Relaxed structures: I4/m Ta4N5(001) on Fm-3m MgO(100)

1 cell of Ta4N5(001) on 5 of MgO(100), with [010] along [01-3]; the film is strained by −3.4% and −3.4% in the plane and +1.6% along its normal. The learned potential PET-MAD placed the film on the substrate, for up to three pairs of terminations. DFT then relaxed up to 6 Å on each side of the interface, with the rest of the substrate held and the rest of the film rigid, and the same atoms of each slab alone.

The interface (45 Mg, 30 N, 45 O and 24 Ta atoms), relaxed in r2SCAN+rVV10:
144
Lattice="2.9591 5.9181 0 -5.9181 2.9591 0 0 0 43.2" pbc="T T F"
O -1.482 1.479 6.548
O -4.441 4.438 6.548
O -1.482 4.438 6.548
O 1.477 4.438 6.548
O -1.482 7.397 6.548
Mg -2.962 2.959 6.564
Mg -0.003 2.959 6.564
Mg -2.962 5.918 6.564
Mg -0.003 5.918 6.564
Mg 2.956 5.918 6.564
Mg -1.482 1.479 8.652
O -2.962 2.958 8.671
O -0.003 2.959 8.671
Mg -4.441 4.439 8.652
Mg -1.482 4.439 8.652
Mg 1.477 4.439 8.652
O -2.962 5.918 8.671
O -0.003 5.918 8.671
O 2.956 5.918 8.671
Mg -1.482 7.397 8.652
Mg -2.961 2.959 10.747
Mg -0.002 2.959 10.747
Mg -2.961 5.918 10.747
Mg -0.002 5.918 10.747
Mg 2.957 5.918 10.747
O -1.481 1.479 10.764
O -4.44 4.438 10.764
O -1.481 4.438 10.764
O 1.478 4.438 10.764
O -1.481 7.397 10.764
O 0 0 12.847
Mg -1.48 1.48 12.847
O -2.959 2.959 12.847
O 0 2.959 12.847
Mg -4.439 4.439 12.847
Mg -1.48 4.439 12.847
Mg 1.48 4.439 12.847
O -2.959 5.918 12.847
O 0 5.918 12.847
Mg -1.48 7.398 12.847
Mg 0 0 14.94
O -1.48 1.48 14.94
Mg -2.959 2.959 14.94
Mg 0 2.959 14.94
O -4.439 4.439 14.94
O -1.48 4.439 14.94
O 1.48 4.439 14.94
Mg -2.959 5.918 14.94
Mg 0 5.918 14.94
O -1.48 7.398 14.94
O 0 0 17.032
Mg -1.48 1.48 17.032
O -2.959 2.959 17.032
O 0 2.959 17.032
Mg -4.439 4.439 17.032
Mg -1.48 4.439 17.032
Mg 1.48 4.439 17.032
O -2.959 5.918 17.032
O 0 5.918 17.032
Mg -1.48 7.398 17.032
O -1.482 1.478 19.133
Mg -5.914 2.962 19.127
Mg -2.959 2.959 19.13
Mg -0.004 2.956 19.127
O -4.436 4.44 19.133
O -1.478 4.436 19.133
O 1.48 4.439 19.131
Mg -2.955 5.914 19.127
Mg -0.003 5.922 19.127
O -1.481 7.4 19.133
Mg -1.474 1.475 21.232
O -0.016 2.947 21.231
O -5.901 2.972 21.231
O -2.959 2.959 21.247
Mg -4.443 4.444 21.233
Mg -1.474 4.444 21.233
Mg 1.48 4.439 21.197
O -2.946 5.902 21.231
O -0.012 5.935 21.231
Mg -1.484 7.393 21.233
O 1.48 4.439 23.167
Mg -2.958 2.959 23.295
O -1.479 1.485 23.383
Mg 0.063 3.005 23.354
O -4.438 4.434 23.383
O -1.484 4.439 23.383
Mg 0.046 5.856 23.354
Mg 2.897 5.873 23.354
Mg -3.004 5.981 23.354
O -1.474 7.398 23.383
N -2.958 2.959 25.412
N -0.034 0.035 25.507
N 0.035 2.925 25.506
N -0.034 5.885 25.506
N -2.924 5.952 25.506
Ta -1.534 1.419 25.663
Ta -1.418 4.384 25.663
Ta -4.383 4.5 25.663
Ta -1.54 7.453 25.663
N -1.464 1.553 27.741
Ta 0.016 3.053 27.704
N -4.453 4.366 27.741
N 1.48 4.439 27.744
N -1.553 4.453 27.742
Ta -3.051 5.934 27.704
Ta 0.093 5.903 27.705
N -1.404 7.385 27.741
Ta -2.974 8.785 27.706
N -0.044 0.03 29.911
Ta -1.57 1.49 29.854
N 0.046 2.93 29.908
N -2.958 2.96 29.862
Ta -1.489 4.348 29.855
Ta -4.346 4.428 29.855
N -0.029 5.874 29.91
N -2.929 5.963 29.91
Ta -1.469 7.49 29.853
N -1.46 1.537 32.028
N -4.459 4.388 32.032
N 1.482 4.439 32.025
N -1.524 4.467 32.032
N -1.433 7.376 32.028
Ta 0.001 3.039 32.061
Ta -3.042 5.917 32.065
Ta 0.086 5.921 32.065
Ta -2.96 8.799 32.069
N -2.955 2.957 34.147
Ta -1.538 1.508 34.211
N 0.076 2.992 34.206
Ta -4.374 4.407 34.213
Ta -1.511 4.377 34.215
N 0.034 5.842 34.208
N 2.887 5.885 34.209
N -2.991 5.996 34.208
Ta -1.449 7.457 34.214
Ta -0.067 3.004 36.215
Ta -3.003 5.843 36.22
Ta 0.051 5.989 36.216
Ta -2.881 8.827 36.218
N -1.419 1.478 36.452
N -4.492 4.44 36.461
N -1.471 4.491 36.453
N -1.474 7.337 36.46
N 1.483 4.438 36.669

The strained slab of I4/m Ta4N5(001) alone (30 N and 24 Ta atoms), relaxed in r2SCAN+rVV10:
54
Lattice="2.9591 5.9181 0 -5.9181 2.9591 0 0 0 25.6" pbc="T T F"
N -2.958 2.962 7.072
N -0.014 0.066 7.355
N 0.016 2.898 7.354
N -2.895 5.936 7.355
N -0.061 5.906 7.354
Ta -1.548 1.409 7.55
Ta -1.405 4.372 7.55
Ta -4.369 4.515 7.55
Ta -1.551 7.469 7.55
N -1.49 1.553 9.543
N -4.427 4.369 9.544
N -1.552 4.428 9.543
N -1.406 7.413 9.544
Ta 0.037 3.043 9.611
N 1.48 4.441 9.595
Ta 0.082 5.885 9.611
Ta -3.039 5.956 9.611
Ta -2.994 8.797 9.61
Ta -1.571 1.499 11.657
N -2.957 2.962 11.734
Ta -4.344 4.424 11.656
Ta -1.495 4.351 11.654
Ta -1.462 7.492 11.656
N -0.041 0.029 11.791
N 0.045 2.937 11.789
N -0.024 5.877 11.791
N -2.933 5.964 11.791
N -1.46 1.539 13.87
Ta 0.001 3.041 13.904
N -4.459 4.39 13.874
N 1.482 4.441 13.868
N -1.524 4.469 13.875
Ta -3.042 5.918 13.908
Ta 0.086 5.923 13.908
N -1.432 7.378 13.871
Ta -2.959 8.801 13.911
N -2.955 2.959 15.989
N 0.077 2.994 16.048
Ta -1.537 1.509 16.053
Ta -4.374 4.408 16.055
Ta -1.511 4.379 16.058
N 0.035 5.844 16.051
N 2.887 5.887 16.052
N -2.991 5.998 16.051
Ta -1.448 7.459 16.056
Ta -0.066 3.006 18.058
Ta -3.003 5.845 18.062
Ta 0.052 5.991 18.059
Ta -2.881 8.829 18.06
N -1.419 1.48 18.294
N -4.492 4.442 18.304
N -1.471 4.493 18.296
N -1.474 7.339 18.303
N 1.483 4.44 18.511
